Relaxed point defects in Rh4Y9Pd23 (P4/mmm)

Each is one defect in a periodic cell, named by the atoms that it adds and removes. Nearby atoms may have rearranged, and its site needn't be the most stable one. Unless it was free, the lattice is the bulk crystal's, which may come from another functional.

One interstitial B atom (BPd92Rh16Y36, net moment 3.4 μB), relaxed in r2SCAN with the lattice free:
145
Lattice="8.162 0 0 8.162 8.162 0 -20.405 -20.405 36.8756" pbc="T T T"
Rh 0.001 -0.002 1.982
Rh 4.082 -0.002 1.968
Y 2.053 2.027 1.994
Y 6.111 2.027 1.994
Rh 4.082 4.079 1.982
Y 10.215 6.131 1.994
Y 14.273 6.131 1.994
Rh 8.163 4.079 2.073
Pd 0.001 -2.031 4.034
Pd 4.082 -2.039 4.032
Pd 2.045 -0.002 4.032
Pd 6.12 -0.002 4.032
Pd 4.082 2.036 4.032
Pd 8.163 2.028 4.034
Pd 6.112 4.079 4.034
Pd 10.215 4.079 4.034
Y -2.038 -2.043 6.107
Y 2.041 -2.043 6.107
Pd 0.001 -0.002 6.086
Pd 4.082 -0.002 6.081
Y 2.041 2.04 6.107
Y 6.124 2.04 6.107
Pd 4.082 4.079 6.086
Pd 8.163 4.079 6.084
Pd -2.038 -4.082 8.147
Pd 2.041 -4.082 8.147
Pd 0.001 -2.043 8.147
Pd 4.082 -2.041 8.147
Pd 2.043 -0.002 8.147
Pd 6.122 -0.002 8.147
Pd 4.082 2.038 8.147
Pd 8.163 2.04 8.147
Pd -4.08 -4.082 10.202
Pd 0.001 -4.082 10.202
Y -2.039 -2.042 10.212
Y 2.042 -2.042 10.212
Pd 0.001 -0.002 10.202
Pd 4.082 -0.002 10.205
Y 2.042 2.039 10.212
Y 6.123 2.039 10.212
Pd -4.08 -6.123 12.262
Pd 0.001 -6.123 12.261
Pd -2.039 -4.082 12.261
Pd 2.042 -4.082 12.261
Pd 0.001 -2.042 12.261
Pd 4.082 -2.042 12.262
Pd 2.042 -0.002 12.262
Pd 6.123 -0.002 12.262
Y -6.12 -6.123 14.322
Y -2.039 -6.123 14.322
Pd -4.08 -4.082 14.32
Pd 0.001 -4.082 14.319
Y -2.039 -2.042 14.322
Y 2.042 -2.042 14.322
Pd 0.001 -0.002 14.32
Pd 4.082 -0.002 14.318
Pd -6.12 -8.163 16.376
Pd -2.039 -8.163 16.376
Pd -4.08 -6.123 16.376
Pd 0.001 -6.123 16.376
Pd -2.039 -4.082 16.376
Pd 2.042 -4.082 16.376
Pd 0.001 -2.042 16.376
Pd 4.082 -2.042 16.376
Pd -8.161 -8.163 18.433
Pd -4.08 -8.163 18.433
Y -6.12 -6.123 18.433
Y -2.039 -6.123 18.433
Pd -4.08 -4.082 18.433
Pd 0.001 -4.082 18.433
Y -2.039 -2.042 18.433
Y 2.042 -2.042 18.433
Pd -8.161 -10.204 20.49
Pd -4.08 -10.204 20.489
Pd -6.12 -8.163 20.489
Pd -2.039 -8.163 20.489
Pd -4.08 -6.123 20.489
Pd 0.001 -6.123 20.49
Pd -2.039 -4.082 20.49
Pd 2.042 -4.082 20.49
Pd -12.242 -12.244 22.546
Pd -8.161 -12.244 22.547
Y -10.201 -10.204 22.544
Y -6.12 -10.204 22.544
Pd -8.161 -8.163 22.546
Pd -4.08 -8.163 22.547
Y -6.12 -6.123 22.544
Y -2.039 -6.123 22.544
Pd -10.201 -12.244 24.604
Pd -6.12 -12.244 24.604
Pd -8.161 -10.204 24.604
Pd -4.08 -10.204 24.605
Pd -6.12 -8.163 24.605
Pd -2.039 -8.163 24.605
Pd -4.08 -6.123 24.605
Pd 0.001 -6.123 24.604
Y -14.282 -14.285 26.654
Y -10.201 -14.285 26.654
Pd -12.242 -12.244 26.664
Pd -8.161 -12.244 26.661
Y -10.201 -10.204 26.654
Y -6.12 -10.204 26.654
Pd -8.161 -8.163 26.664
Pd -4.08 -8.163 26.664
Pd -12.242 -14.286 28.719
Pd -8.161 -14.284 28.719
Pd -10.2 -12.244 28.719
Pd -6.121 -12.244 28.719
Pd -8.161 -10.205 28.719
Pd -4.08 -10.203 28.719
Pd -6.119 -8.163 28.719
Pd -2.04 -8.163 28.719
Pd -16.323 -16.325 30.78
Pd -12.242 -16.325 30.782
Y -14.281 -14.286 30.759
Y -10.202 -14.286 30.759
Pd -12.242 -12.244 30.78
Pd -8.161 -12.244 30.785
Y -10.202 -10.203 30.759
Y -6.119 -10.203 30.759
Pd -14.293 -16.325 32.832
Pd -10.19 -16.325 32.832
Pd -12.242 -14.274 32.832
Pd -8.161 -14.282 32.834
Pd -10.198 -12.244 32.834
Pd -6.123 -12.244 32.834
Pd -8.161 -10.207 32.834
Pd -4.08 -10.215 32.832
Rh -12.242 -16.325 34.792
Y -18.352 -18.377 34.872
Y -14.294 -18.377 34.872
Rh -16.323 -16.325 34.884
Y -10.19 -14.273 34.872
Y -6.132 -14.273 34.872
Rh -12.242 -12.244 34.884
Rh -8.161 -12.244 34.898
Rh -12.242 -18.458 36.871
Rh -16.323 -18.39 36.871
Rh -14.374 -16.325 36.871
B -12.242 -16.325 36.871
Rh -10.109 -16.325 36.871
Rh -8.161 -14.261 36.871
Rh -12.242 -14.193 36.871
Rh -10.177 -12.244 36.871
Rh -6.144 -12.244 36.871
